Relaxed structures from a DFT study of a Si vacancy near the interface of pseudomorphic Si0.75Ge0.25 on Si(001)

They can include metastable forms and reference structures, such as a clean host or a free molecule. Learned potentials proposed many of the starting structures, and made any amorphous part.

A periodic cell (Ge60Si419, charge -1, net moment 1 μB), relaxed in HSE06:
479
Lattice="12.174 12.174 0 -12.174 12.174 0 0 0 32.9198" pbc="T T T"
Si -0.611 1.854 0.691
Ge -1.831 5.474 0.713
Si 1.83 6.683 0.706
Si -6.704 7.929 0.705
Si 5.468 7.926 0.703
Ge -3.054 9.136 0.713
Ge 9.119 9.134 0.71
Ge 0.63 10.307 0.688
Si -7.903 11.567 0.714
Si 4.269 11.564 0.713
Si -4.26 12.775 0.685
Si 7.912 12.771 0.683
Si -0.61 14.03 0.69
Si -9.136 15.205 0.71
Si 3.038 15.206 0.709
Si -5.495 16.462 0.687
Si 6.679 16.462 0.687
Ge -1.831 17.649 0.712
Si 1.83 18.858 0.706
Ge 0.63 22.482 0.688
Ge 0.015 0.027 2.089
Si -1.204 3.633 2.107
Si 2.408 4.851 2.061
Si -6.066 6.112 2.054
Si 6.109 6.112 2.054
Si -2.421 7.311 2.122
Si 1.234 8.479 2.11
Si -7.314 9.743 2.09
Si 4.858 9.739 2.087
Si -3.702 10.983 2.09
Si 8.471 10.98 2.088
Ge 0.016 12.202 2.089
Si -8.511 13.392 2.083
Si 3.661 13.39 2.08
Ge -4.862 14.621 2.085
Ge 7.311 14.618 2.083
Si -1.202 15.808 2.107
Si 2.407 17.025 2.061
Si -2.421 19.485 2.12
Si 1.234 20.654 2.109
Ge 4.252 5.5 3.443
Si -4.262 6.715 3.441
Ge 4.25 17.675 3.442
Si -4.261 18.889 3.44
Si -3.01 3.032 3.482
Si 0.605 4.278 3.463
Si -0.59 7.897 3.48
Si -9.132 9.141 3.47
Si 3.043 9.139 3.471
Si -5.502 10.363 3.469
Si 6.671 10.355 3.466
Ge -1.867 11.576 3.503
Ge 10.306 11.572 3.501
Si -10.306 12.788 3.471
Si 1.868 12.789 3.473
Si -6.702 13.976 3.469
Si 5.47 13.973 3.466
Si -3.007 15.209 3.483
Si 0.605 16.454 3.464
Si -0.591 20.072 3.479
Si 3.617 7.324 4.849
Si -4.877 8.523 4.795
Si 7.3 8.52 4.797
Si -1.196 9.714 4.833
Si -9.701 10.981 4.831
Si 2.475 10.979 4.83
Si 6.093 12.181 4.846
Si 3.612 19.5 4.847
Si -1.196 21.887 4.835
Ge 1.214 2.439 4.877
Ge -3.64 4.884 4.862
Si 0.01 6.081 4.862
Si -6.078 12.188 4.854
Si -2.45 13.428 4.906
Si 9.723 13.423 4.903
Ge 1.213 14.615 4.879
Ge -7.298 15.806 4.889
Ge 4.871 15.804 4.886
Ge -3.636 17.06 4.863
Si 0.007 18.258 4.862
Si 1.828 6.686 6.233
Ge -6.693 7.893 6.214
Ge 5.487 7.888 6.221
Ge -3.036 9.088 6.21
Ge 0.625 10.376 6.23
Si -7.908 11.626 6.212
Si 4.269 11.622 6.213
Si -4.28 12.835 6.244
Si 7.89 12.821 6.234
Si 1.822 18.866 6.233
Ge -3.034 21.259 6.214
Ge 0.624 22.55 6.233
Si -0.636 1.831 6.282
Si 3.035 3.055 6.297
Si -1.785 5.469 6.26
Si -0.638 14.013 6.286
Si 3.032 15.232 6.301
Si -5.459 16.437 6.281
Si 6.708 16.434 6.277
Si -1.786 17.649 6.265
Si 2.436 4.884 7.637
Si -2.446 7.254 7.624
Si 1.217 8.505 7.588
Ge -7.291 9.796 7.614
Ge 4.895 9.794 7.618
Ge -3.629 10.988 7.626
Ge 8.55 10.984 7.629
Si -8.51 13.408 7.636
Si 3.664 13.405 7.633
Si 7.309 14.62 7.633
Si 2.426 17.065 7.637
Si -6.084 18.233 7.65
Si 6.077 18.235 7.638
Si -2.444 19.432 7.637
Si 1.211 20.681 7.596
Si 0.007 0.037 7.659
Si -1.209 3.656 7.651
Si 0.005 12.213 7.653
Si -4.856 14.638 7.652
Si -1.21 15.841 7.659
Si 0.622 4.271 9.015
Si 4.268 5.445 9.009
Si -4.266 6.655 8.979
Ge -0.612 7.926 9.009
Ge 3.012 9.15 9.013
Si -5.459 10.366 9.015
Si 6.727 10.364 9.028
Si -1.792 11.592 9.037
Si 10.387 11.583 9.044
Si -10.333 12.814 9.008
Si 1.838 12.815 9.002
Si -6.689 14.041 8.999
Si 5.485 14.036 8.997
Si -3.033 15.244 9.039
Si 9.134 15.207 9.01
Si 0.614 16.461 9.026
Si 4.252 17.637 9.005
Si -4.258 18.837 9.003
Ge -0.614 20.105 9.027
Ge 3.004 21.331 9.02
Si 1.264 2.462 10.379
Si -3.685 4.851 10.357
Si 0.034 6.086 10.391
Ge 3.669 7.274 10.424
Ge -4.853 8.509 10.384
Ge 7.339 8.516 10.415
Si -1.213 9.775 10.42
Si -9.798 10.998 10.4
Si 2.383 10.997 10.384
Ge -6.055 12.211 10.396
Ge 6.135 12.211 10.403
Si -2.436 13.405 10.384
Si 9.746 13.394 10.389
Si 1.256 14.64 10.37
Si -7.3 15.824 10.411
Si 4.86 15.833 10.386
Si -3.657 17.067 10.418
Si 0.033 18.273 10.42
Ge 3.65 19.46 10.439
Si -1.207 21.952 10.443
Ge -1.849 5.519 11.737
Si 6.682 16.445 11.746
Ge -0.567 1.795 11.773
Si 1.816 6.676 11.806
Si -6.669 7.883 11.808
Si 5.509 7.881 11.815
Si -3.029 9.171 11.784
Si 9.162 9.185 11.831
Si 0.614 10.354 11.781
Ge -7.949 11.584 11.787
Ge 4.227 11.589 11.777
Si -4.215 12.816 11.801
Si 7.975 12.811 11.82
Ge -0.58 13.995 11.763
Si -9.121 15.218 11.792
Si 3.043 15.246 11.771
Si -5.474 16.448 11.777
Ge -1.824 17.772 11.832
Si 1.798 18.88 11.843
Si 0.613 22.532 11.811
Si -2.472 7.346 13.144
Si 1.246 8.53 13.133
Si -4.849 14.638 13.143
Si 7.309 14.648 13.118
Ge -1.214 3.671 13.18
Si 2.458 4.867 13.162
Ge -7.284 9.717 13.204
Ge 4.887 9.722 13.2
Si -3.633 10.981 13.158
Si 8.558 10.987 13.208
Si 0.014 12.148 13.173
Si -8.585 13.392 13.197
Si 3.607 13.429 13.156
Ge -1.21 15.861 13.203
Si 2.449 17.054 13.166
Si 6.099 18.241 13.162
Si -6.053 18.255 13.184
Si 1.251 20.738 13.197
Si 0.021 24.317 13.215
Si -2.392 19.635 13.294
Si -3.111 3.125 14.517
Si 0.659 4.241 14.531
Si 4.278 5.485 14.539
Si -4.269 6.722 14.528
Ge -0.613 7.943 14.517
Si -1.815 11.562 14.526
Si 1.824 12.769 14.53
Ge -6.698 14 14.536
Ge 5.474 14.012 14.53
Si 0.647 16.483 14.549
Si 4.273 17.656 14.534
Si -9.13 9.132 14.6
Si 3.023 9.113 14.564
Si -5.426 10.367 14.553
Si 6.74 10.37 14.57
Si 10.374 11.591 14.601
Si -10.333 12.648 14.609
Si -3.08 15.262 14.554
Si -4.24 18.909 14.561
Ge -0.536 20.361 14.767
Ge 1.216 2.378 15.915
Si -3.671 4.914 15.908
Ge 0.03 6.062 15.93
Si 3.676 7.303 15.916
Si -4.859 8.532 15.907
Si 7.356 8.557 15.93
Si -1.227 9.772 15.927
Si 2.424 10.953 15.906
Si -6.097 12.141 15.926
Si 6.073 12.16 15.931
Ge -2.459 13.4 15.918
Ge 9.663 13.463 15.882
Ge 1.225 14.62 15.93
Si -7.307 15.851 15.929
Si 4.872 15.859 15.925
Si -3.653 17.078 15.927
Si 3.665 19.461 15.912
Ge 0.044 18.31 15.974
Si -9.863 10.81 16.062
Si -1.052 22.317 16.33
Si -7.945 11.507 17.238
Si -0.656 1.78 17.285
Si -1.844 5.446 17.289
Si 1.875 6.696 17.309
Si -6.686 7.917 17.266
Si 5.508 7.93 17.274
Si -3.04 9.122 17.279
Si 9.169 9.196 17.32
Si 0.604 10.358 17.28
Si 4.242 11.555 17.277
Si -4.301 12.76 17.304
Si 7.863 12.777 17.308
Si -0.621 14.013 17.322
Si -9.111 15.201 17.292
Si 3.079 15.233 17.309
Si -5.478 16.448 17.28
Si 6.695 16.454 17.28
Si -1.84 17.667 17.307
Si 1.891 18.91 17.355
Si -0.2 24.029 18.279
Si 1.251 20.876 18.469
Si -1.233 3.616 18.646
Si -6.089 6.096 18.642
Si 6.094 6.097 18.643
Si -2.435 7.288 18.638
Si 1.212 8.522 18.64
Si -7.302 9.728 18.64
Si 4.841 9.73 18.642
Si -8.55 13.327 18.602
Si 3.655 13.386 18.645
Si -4.898 14.602 18.64
Si 7.283 14.619 18.644
Si 2.444 4.849 18.651
Si -3.657 10.94 18.651
Si 8.435 10.951 18.684
Si -0.004 12.175 18.654
Si -1.235 15.839 18.664
Si 2.451 17.047 18.667
Si -2.412 19.514 18.654
Si -10.478 12.588 19.767
Si 10.317 11.531 19.949
Si -0.519 20.133 19.914
Si 0.601 4.224 19.986
Si 4.267 5.47 20.003
Si -4.263 6.69 20.003
Si -0.61 7.891 19.996
Si 3.026 9.124 20.008
Si -5.481 10.329 20.003
Si 6.633 10.336 20.031
Si -1.83 11.552 20.006
Si 1.825 12.786 20.006
Si -6.735 13.969 19.986
Si 5.471 13.996 20.014
Si -3.067 15.207 20.006
Si 9.115 15.204 20.005
Si 0.607 16.444 20.008
Si 4.273 17.644 20.019
Si -4.249 18.88 19.999
Si 3.027 21.264 19.959
Si 1.172 2.299 21.224
Si -9.764 10.922 21.292
Si 9.737 13.363 21.331
Si -7.319 15.8 21.348
Si 0.004 18.297 21.327
Si -1.221 21.894 21.319
Si -3.659 4.86 21.361
Si -0.002 6.057 21.352
Si 3.644 7.293 21.361
Si -4.873 8.511 21.368
Si 7.29 8.513 21.37
Si -1.221 9.72 21.36
Si 2.429 10.955 21.366
Si -6.096 12.159 21.353
Si 6.066 12.171 21.379
Si -2.445 13.381 21.362
Si 1.21 14.612 21.363
Si 4.869 15.818 21.375
Si -3.663 17.042 21.358
Si 3.65 19.473 21.354
Si -9.18 15.144 22.637
Si -0.613 1.797 22.685
Si -1.829 5.464 22.716
Si 1.817 6.675 22.714
Si -6.702 7.901 22.72
Si 5.466 7.9 22.726
Si -3.046 9.118 22.724
Si 0.602 10.337 22.721
Si -7.947 11.553 22.679
Si 4.245 11.564 22.736
Si -4.272 12.769 22.718
Si 7.916 12.762 22.71
Si -0.616 13.994 22.72
Si 3.035 15.216 22.727
Si -5.492 16.419 22.713
Si 6.696 16.423 22.729
Si -1.82 17.658 22.697
Si 1.823 18.867 22.712
Si -3.039 21.294 22.704
Si 0.598 22.51 22.687
Si 2.411 4.813 24.03
Si -1.216 3.627 24.058
Si -2.437 7.29 24.08
Si 1.212 8.506 24.077
Si -7.324 9.736 24.058
Si 4.862 9.73 24.083
Si -3.659 10.947 24.081
Si 8.524 10.94 24.074
Si -0.009 12.166 24.081
Si -8.538 13.372 24.052
Si 3.639 13.39 24.09
Si -4.875 14.598 24.076
Si 7.309 14.59 24.075
Si -1.221 15.83 24.069
Si 2.426 17.044 24.08
Si -6.101 18.242 24.077
Si 6.083 18.252 24.083
Si -2.442 19.469 24.07
Si 1.207 20.694 24.066
Si -0.005 24.33 24.061
Si 0.601 4.243 25.427
Si 4.236 5.441 25.41
Si -4.263 6.684 25.442
Si -0.614 7.903 25.442
Si 3.035 9.119 25.438
Si -5.496 10.34 25.428
Si 6.694 10.337 25.436
Si -1.834 11.559 25.443
Si 10.347 11.556 25.435
Si -10.358 12.772 25.426
Si 1.814 12.778 25.446
Si -6.712 13.987 25.421
Si 5.477 13.99 25.438
Si -3.047 15.213 25.433
Si 9.134 15.2 25.432
Si 0.602 16.432 25.44
Si 4.255 17.645 25.439
Si -4.268 18.856 25.432
Si -0.616 20.08 25.432
Si 3.032 21.3 25.429
Si 1.213 2.424 26.794
Si -3.653 4.853 26.796
Si -0.004 6.072 26.795
Si 3.639 7.278 26.779
Si -4.877 8.516 26.793
Si 7.301 8.508 26.794
Si -1.222 9.732 26.801
Si 2.429 10.949 26.799
Si -9.745 10.952 26.793
Si -6.099 12.166 26.791
Si 6.083 12.163 26.798
Si -2.439 13.39 26.802
Si 9.739 13.38 26.801
Si 1.21 14.607 26.804
Si -7.314 15.809 26.788
Si 4.868 15.818 26.797
Si -3.66 17.033 26.798
Si -0.007 18.258 26.8
Si 3.645 19.476 26.793
Si -1.221 21.905 26.797
Si 5.469 7.893 28.142
Si -0.609 1.821 28.163
Si -1.83 5.465 28.159
Si 1.822 6.687 28.156
Si -6.701 7.905 28.153
Si -3.052 9.128 28.159
Si 9.125 9.125 28.159
Si 0.605 10.342 28.161
Si -7.922 11.561 28.159
Si 4.255 11.558 28.161
Si -4.273 12.778 28.154
Si 7.907 12.775 28.16
Si -0.613 14 28.167
Si -9.135 15.209 28.157
Si 3.043 15.213 28.161
Si -5.49 16.422 28.154
Si 6.692 16.424 28.16
Si -1.834 17.643 28.16
Si 1.823 18.868 28.158
Si 0.607 22.517 28.157
Si -1.219 3.646 29.53
Si 2.434 4.864 29.518
Si 6.074 6.075 29.515
Si -2.444 7.295 29.514
Si 1.218 8.516 29.519
Si -7.304 9.731 29.513
Si 4.867 9.722 29.506
Si -3.658 10.957 29.521
Si 8.518 10.952 29.523
Si -12.171 12.169 29.521
Si 0.002 12.171 29.522
Si -8.525 13.389 29.525
Si 3.65 13.389 29.525
Si -4.881 14.6 29.522
Si 7.297 14.599 29.525
Si -1.222 15.825 29.532
Si 2.436 17.044 29.519
Si 6.078 18.253 29.517
Si -2.444 19.47 29.517
Si 1.219 20.695 29.521
Si 0.614 4.26 30.886
Si 4.253 5.475 30.89
Si -4.274 6.693 30.876
Si -0.614 7.903 30.869
Si -9.121 9.123 30.883
Si 3.051 9.119 30.88
Si -5.486 10.348 30.881
Si 6.686 10.342 30.877
Si -1.827 11.571 30.879
Si 10.348 11.569 30.878
Si -10.348 12.78 30.889
Si 1.826 12.78 30.888
Si -6.703 13.998 30.895
Si 5.472 13.997 30.895
Si -3.055 15.21 30.885
Si 9.122 15.209 30.886
Si 0.615 16.437 30.885
Si 4.255 17.652 30.892
Si -4.276 18.866 30.874
Si -0.612 20.079 30.87
Si -3.681 4.864 32.232
Si 0.019 6.095 32.24
Si -4.9 8.514 32.236
Si 7.272 8.511 32.235
Si -1.222 9.733 32.214
Si -9.698 10.959 32.236
Si 2.475 10.957 32.234
Si 1.22 14.61 32.25
Si -3.682 17.038 32.232
Si 0.02 18.271 32.24
Si -1.221 21.907 32.215
Si 1.22 2.435 32.252
Si 3.649 7.301 32.261
Si -6.088 12.17 32.254
Si 6.084 12.165 32.251
Si -2.432 13.391 32.255
Si 9.742 13.389 32.255
Si -7.318 15.825 32.259
Si 4.856 15.826 32.259
Si 3.651 19.478 32.263

A periodic cell (Ge60Si419, charge -2), relaxed in HSE06:
479
Lattice="12.174 12.174 0 -12.174 12.174 0 0 0 32.9198" pbc="T T T"
Si -0.61 1.854 0.69
Ge -1.831 5.474 0.713
Si 1.83 6.684 0.707
Si -6.706 7.927 0.706
Si 5.469 7.926 0.704
Ge -3.054 9.135 0.713
Ge 9.12 9.134 0.711
Ge 0.63 10.307 0.689
Si -7.904 11.567 0.716
Si 4.27 11.565 0.713
Si -4.26 12.774 0.686
Si 7.914 12.772 0.683
Si -0.61 14.028 0.692
Si -9.137 15.206 0.71
Si 3.037 15.205 0.71
Si -5.495 16.462 0.688
Si 6.679 16.462 0.687
Ge -1.831 17.647 0.715
Si 1.829 18.857 0.708
Ge 0.63 22.481 0.69
Ge 0.018 0.028 2.09
Si -1.2 3.633 2.106
Si 2.411 4.852 2.062
Si -6.065 6.111 2.055
Si 6.111 6.112 2.055
Si -2.418 7.31 2.122
Si 1.237 8.479 2.111
Si -7.313 9.742 2.09
Si 4.862 9.74 2.087
Si -3.7 10.981 2.089
Si 8.474 10.98 2.088
Ge 0.019 12.2 2.091
Si -8.51 13.393 2.084
Si 3.664 13.389 2.081
Ge -4.859 14.62 2.085
Ge 7.314 14.618 2.083
Si -1.199 15.806 2.11
Si 2.409 17.024 2.062
Si -2.418 19.484 2.122
Si 1.235 20.653 2.111
Ge 4.256 5.5 3.444
Si -4.259 6.711 3.44
Ge 4.253 17.671 3.443
Si -4.258 18.887 3.441
Si -3.003 3.029 3.48
Si 0.609 4.277 3.464
Si -0.586 7.894 3.481
Si -9.129 9.139 3.471
Si 3.048 9.138 3.471
Si -5.499 10.358 3.467
Si 6.675 10.354 3.465
Ge -1.864 11.57 3.503
Ge 10.31 11.569 3.502
Si -10.303 12.787 3.473
Si 1.874 12.784 3.475
Si -6.698 13.975 3.469
Si 5.475 13.969 3.466
Si -3.004 15.206 3.485
Si 0.611 16.448 3.469
Si -0.587 20.068 3.482
Si -4.872 8.519 4.793
Si 7.306 8.521 4.796
Si -1.189 9.71 4.835
Si -9.697 10.979 4.832
Si 2.483 10.976 4.835
Si 6.099 12.178 4.847
Si 3.617 19.496 4.847
Si -1.19 21.884 4.836
Ge 1.219 2.439 4.88
Ge -3.631 4.879 4.859
Si 0.015 6.08 4.864
Si 3.625 7.326 4.851
Si -6.075 12.184 4.85
Si -2.444 13.421 4.905
Si 9.729 13.421 4.903
Ge 1.224 14.608 4.884
Ge -7.292 15.807 4.891
Ge 4.877 15.799 4.885
Ge -3.63 17.058 4.863
Si 0.013 18.253 4.864
Si 1.835 6.688 6.233
Ge -6.686 7.887 6.213
Ge 5.497 7.891 6.222
Ge -3.03 9.081 6.209
Ge 0.633 10.37 6.233
Si -7.902 11.624 6.212
Si 4.28 11.616 6.218
Si -4.276 12.827 6.24
Si 7.898 12.815 6.235
Si 1.831 18.858 6.234
Ge -3.027 21.255 6.215
Ge 0.631 22.545 6.235
Si -0.631 1.828 6.284
Si 3.042 3.056 6.298
Si -1.779 5.465 6.261
Si -0.63 14.001 6.286
Si 3.048 15.218 6.307
Si -5.452 16.438 6.283
Si 6.719 16.424 6.271
Si -1.779 17.643 6.266
Si 2.446 4.889 7.636
Si -2.44 7.249 7.628
Si 1.226 8.502 7.596
Ge -7.284 9.791 7.611
Ge 4.91 9.793 7.628
Ge -3.621 10.98 7.623
Ge 8.559 10.98 7.632
Si -8.503 13.408 7.635
Si 3.687 13.394 7.649
Si -4.851 14.629 7.645
Si 7.317 14.614 7.633
Si 2.439 17.052 7.635
Si 6.093 18.225 7.629
Si -2.435 19.426 7.638
Si 1.219 20.673 7.596
Si 0.013 0.034 7.659
Si -1.204 3.653 7.653
Si 0.018 12.205 7.659
Si -1.204 15.827 7.653
Si -6.068 18.24 7.652
Si 0.63 4.274 9.01
Si 4.282 5.455 9.005
Si -4.259 6.649 8.982
Ge -0.606 7.921 9.015
Ge 3.025 9.147 9.02
Si -5.451 10.361 9.013
Si 6.746 10.356 9.041
Si -1.783 11.581 9.037
Si 10.396 11.578 9.047
Si -10.324 12.81 9.005
Si 1.856 12.803 9.009
Si -6.681 14.043 8.998
Si 5.515 14.013 9.021
Si -3.03 15.228 9.03
Si 9.136 15.203 9.012
Si 0.624 16.442 9.014
Si 4.277 17.615 8.994
Si -4.243 18.837 9.012
Ge -0.605 20.096 9.026
Ge 3.016 21.321 9.016
Si 1.273 2.466 10.368
Si -3.679 4.846 10.363
Si 0.043 6.082 10.398
Ge 3.688 7.277 10.434
Ge -4.85 8.504 10.387
Ge 7.372 8.52 10.437
Si -1.205 9.768 10.427
Si -9.795 10.99 10.391
Si 2.407 10.99 10.399
Ge -6.047 12.207 10.39
Ge 6.188 12.194 10.445
Si -2.43 13.392 10.379
Si 9.749 13.391 10.388
Si 1.268 14.628 10.37
Si -7.281 15.838 10.403
Si 4.88 15.816 10.392
Si -3.647 17.05 10.406
Si 0.039 18.247 10.401
Ge 3.671 19.434 10.415
Si -1.196 21.945 10.443
Ge -1.843 5.514 11.745
Ge -0.564 1.802 11.751
Si 3.066 3.069 11.768
Si 1.828 6.678 11.809
Si -6.669 7.874 11.805
Si 5.535 7.881 11.825
Si -3.028 9.169 11.79
Si 0.628 10.346 11.785
Ge -7.945 11.582 11.773
Ge 4.261 11.573 11.795
Si -4.212 12.812 11.799
Ge -0.573 13.976 11.756
Si 3.059 15.227 11.772
Si 6.698 16.427 11.762
Si -5.459 16.454 11.782
Ge -1.819 17.747 11.813
Si 1.82 18.846 11.798
Si 0.627 22.518 11.805
Si 8.044 12.768 11.884
Si -2.975 21.353 11.863
Si -2.468 7.345 13.15
Si 1.269 8.531 13.141
Si -4.841 14.635 13.142
Si 7.341 14.628 13.136
Si 1.226 20.668 13.139
Ge -1.207 3.664 13.184
Si 2.472 4.875 13.167
Ge -7.302 9.708 13.195
Ge 4.951 9.72 13.229
Si -3.646 10.977 13.165
Si 0.017 12.136 13.174
Si -8.555 13.425 13.151
Si 3.626 13.415 13.163
Ge -1.207 15.838 13.188
Si 2.451 17.035 13.155
Si 6.097 18.233 13.167
Si -6.022 18.264 13.201
Si 0.009 24.325 13.181
Si 8.716 10.969 13.319
Si -2.341 19.599 13.282
Si -3.077 3.084 14.546
Si 0.665 4.254 14.532
Si 4.298 5.491 14.54
Si -4.268 6.711 14.533
Ge -0.603 7.951 14.517
Si -1.822 11.56 14.524
Si -10.333 12.731 14.502
Si 1.837 12.742 14.528
Ge -6.697 14.006 14.529
Ge 5.494 14.002 14.54
Si 0.651 16.431 14.534
Si 4.259 17.658 14.536
Si 2.992 21.293 14.541
Si 3.061 9.108 14.568
Si -5.454 10.364 14.553
Si 6.829 10.36 14.599
Si -3.077 15.259 14.551
Si -4.196 18.927 14.569
Si 10.601 11.46 14.78
Ge -0.53 20.371 14.761
Ge 1.212 2.392 15.915
Si -3.659 4.899 15.909
Ge 0.045 6.077 15.934
Si 3.733 7.314 15.926
Si -4.88 8.527 15.903
Si -1.233 9.774 15.928
Si -10.058 10.847 15.879
Si 2.443 10.938 15.91
Si -6.198 12.12 15.925
Si 6.112 12.151 15.941
Ge -2.497 13.387 15.917
Ge 9.732 13.4 15.893
Ge 1.219 14.583 15.921
Si -7.304 15.854 15.928
Si 4.869 15.856 15.924
Si -3.648 17.077 15.925
Ge 0.018 18.265 15.898
Si 3.618 19.474 15.903
Si 7.529 8.591 15.983
Si -0.27 22.314 16.676
Si -8.119 11.493 17.202
Si -0.644 1.831 17.33
Si -1.842 5.476 17.293
Si 1.904 6.712 17.305
Si -6.724 7.919 17.251
Si 5.598 7.953 17.265
Si -3.06 9.133 17.273
Si 0.607 10.357 17.276
Si 4.265 11.553 17.274
Si -4.369 12.749 17.29
Si 7.908 12.764 17.317
Si -0.643 13.998 17.315
Si -9.116 15.215 17.288
Si 3.068 15.224 17.302
Si -5.477 16.452 17.277
Si 6.696 16.451 17.279
Si -1.834 17.661 17.3
Si 1.826 18.876 17.318
Si -2.707 21.418 17.315
Si 1 20.791 18.421
Si -0.138 24.171 18.439
Si 6.089 6.099 18.642
Si -2.448 7.31 18.637
Si 1.221 8.528 18.639
Si -7.396 9.734 18.599
Si 4.876 9.731 18.639
Si -3.702 10.943 18.641
Si -8.58 13.34 18.604
Si 3.657 13.382 18.64
Si -4.912 14.603 18.635
Si 7.296 14.612 18.639
Si 6.066 18.275 18.629
Si -1.234 3.663 18.659
Si 2.439 4.86 18.652
Si 8.515 10.927 18.667
Si -0.018 12.168 18.651
Si -1.245 15.831 18.655
Si 2.429 17.043 18.653
Si -2.447 19.496 18.657
Si -10.472 12.692 19.861
Si 2.879 21.306 19.865
Si 0.597 4.261 20.001
Si 4.261 5.478 20
Si -4.282 6.703 19.993
Si -0.614 7.908 19.992
Si 3.044 9.13 19.999
Si -5.551 10.335 19.972
Si 6.682 10.345 20.011
Si -1.86 11.553 19.994
Si 10.324 11.581 20.001
Si 1.819 12.781 19.998
Si -6.75 13.972 19.974
Si 5.473 14.002 20.007
Si -3.076 15.204 20
Si 9.113 15.22 20.011
Si 0.595 16.431 20.006
Si 4.247 17.656 20.004
Si -4.268 18.868 20.005
Si -0.606 20.064 19.988
Si 1.173 2.369 21.284
Si -4.914 8.525 21.345
Si -9.793 10.942 21.292
Si -6.12 12.163 21.344
Si -7.33 15.805 21.344
Si 3.573 19.512 21.289
Si -1.238 21.903 21.335
Si -3.674 4.876 21.358
Si -0.01 6.085 21.361
Si 3.641 7.3 21.361
Si 7.288 8.516 21.366
Si -1.239 9.731 21.353
Si 2.428 10.955 21.359
Si 6.076 12.172 21.367
Si -2.46 13.381 21.358
Si 9.72 13.391 21.369
Si 1.203 14.604 21.36
Si 4.856 15.829 21.363
Si -3.677 17.034 21.36
Si -0.015 18.256 21.365
Si -0.625 1.825 22.711
Si 2.997 3.008 22.669
Si -1.843 5.479 22.715
Si 1.813 6.693 22.719
Si -6.76 7.919 22.676
Si 5.465 7.907 22.724
Si -3.076 9.127 22.706
Si 9.122 9.127 22.715
Si 0.592 10.344 22.712
Si -7.966 11.552 22.675
Si 4.248 11.567 22.725
Si -4.29 12.769 22.71
Si 7.898 12.782 22.727
Si -0.628 13.993 22.716
Si 3.029 15.217 22.721
Si -5.504 16.416 22.713
Si 6.679 16.436 22.723
Si -1.845 17.641 22.716
Si 1.808 18.867 22.713
Si 0.582 22.516 22.697
Si -1.229 3.651 24.074
Si 2.411 4.843 24.051
Si 6.068 6.072 24.074
Si -2.458 7.305 24.071
Si 1.202 8.52 24.078
Si -7.339 9.741 24.053
Si 4.856 9.736 24.081
Si -3.673 10.951 24.075
Si 8.509 10.951 24.08
Si -0.016 12.169 24.077
Si 12.157 12.168 24.067
Si -8.551 13.378 24.052
Si 3.636 13.392 24.083
Si -4.89 14.595 24.075
Si 7.289 14.608 24.083
Si -1.235 15.819 24.079
Si 2.421 17.045 24.077
Si 6.049 18.273 24.056
Si -2.452 19.471 24.075
Si 1.197 20.697 24.068
Si 0.594 4.26 25.435
Si 4.237 5.458 25.422
Si -4.29 6.697 25.424
Si -0.629 7.912 25.435
Si 3.028 9.129 25.438
Si -5.508 10.341 25.423
Si 6.683 10.343 25.441
Si -1.844 11.561 25.438
Si 10.336 11.564 25.439
Si -10.367 12.78 25.43
Si 1.809 12.782 25.441
Si -6.723 13.986 25.422
Si 5.464 13.999 25.443
Si -3.062 15.206 25.437
Si 9.119 15.214 25.438
Si 0.594 16.434 25.437
Si 4.245 17.65 25.438
Si -4.276 18.858 25.435
Si -0.625 20.083 25.435
Si 3.022 21.304 25.43
Si 1.205 2.433 26.796
Si -3.672 4.869 26.79
Si -0.014 6.086 26.797
Si 3.636 7.292 26.785
Si -4.887 8.521 26.79
Si 7.293 8.513 26.796
Si -1.231 9.738 26.8
Si -9.753 10.957 26.794
Si 2.423 10.957 26.8
Si -6.108 12.167 26.791
Si 6.074 12.17 26.801
Si -2.449 13.386 26.804
Si 9.729 13.39 26.802
Si 1.205 14.611 26.802
Si -7.321 15.813 26.789
Si 4.857 15.826 26.8
Si -3.668 17.033 26.798
Si -0.014 18.26 26.8
Si 3.637 19.48 26.792
Si -1.229 21.91 26.798
Si 5.465 7.9 28.148
Si -0.617 1.828 28.163
Si 3.033 3.04 28.158
Si -1.844 5.474 28.154
Si 1.815 6.696 28.157
Si -6.709 7.908 28.153
Si -3.06 9.13 28.157
Si 9.119 9.127 28.16
Si 0.599 10.347 28.16
Si -7.929 11.562 28.16
Si 4.249 11.564 28.164
Si -4.281 12.776 28.156
Si 7.9 12.78 28.161
Si -0.619 14.001 28.165
Si 3.034 15.218 28.162
Si -5.496 16.423 28.156
Si 6.683 16.43 28.162
Si -1.84 17.644 28.159
Si 1.816 18.871 28.159
Si 0.6 22.521 28.158
Si -0.001 0 29.52
Si -1.227 3.654 29.527
Si 2.429 4.871 29.517
Si 6.07 6.077 29.516
Si -2.45 7.301 29.515
Si 1.214 8.523 29.52
Si -7.31 9.733 29.514
Si 4.864 9.729 29.511
Si -3.664 10.957 29.523
Si 8.514 10.956 29.523
Si -0.002 12.174 29.521
Si -8.529 13.392 29.525
Si 3.645 13.394 29.526
Si -4.885 14.601 29.523
Si 7.292 14.604 29.525
Si -1.226 15.826 29.531
Si 2.429 17.047 29.521
Si 6.071 18.257 29.519
Si -2.448 19.472 29.517
Si 1.214 20.698 29.521
Si 0.609 4.264 30.883
Si 4.249 5.477 30.891
Si -4.278 6.695 30.877
Si -0.617 7.907 30.869
Si -9.126 9.124 30.884
Si 3.048 9.123 30.882
Si -5.491 10.348 30.883
Si 6.684 10.345 30.879
Si -1.83 11.572 30.878
Si 10.346 11.572 30.878
Si -10.351 12.782 30.888
Si 1.823 12.782 30.889
Si -6.707 13.999 30.896
Si 5.469 14 30.896
Si -3.057 15.21 30.886
Si 9.119 15.212 30.886
Si 0.61 16.437 30.886
Si 4.25 17.653 30.893
Si -4.279 18.866 30.875
Si -0.616 20.08 30.871
Si 1.218 2.438 32.249
Si -3.682 4.866 32.233
Si 0.018 6.098 32.24
Si -4.903 8.515 32.238
Si 7.272 8.513 32.235
Si -1.223 9.735 32.215
Si -9.7 10.961 32.237
Si 2.474 10.96 32.235
Si -3.682 17.039 32.233
Si 0.018 18.271 32.242
Si -1.222 21.908 32.215
Si 3.648 7.303 32.262
Si -6.09 12.171 32.255
Si 6.084 12.169 32.252
Si -2.433 13.391 32.255
Si 9.742 13.392 32.254
Si 1.218 14.611 32.251
Si -7.32 15.827 32.26
Si 4.854 15.827 32.26
Si 3.648 19.478 32.264
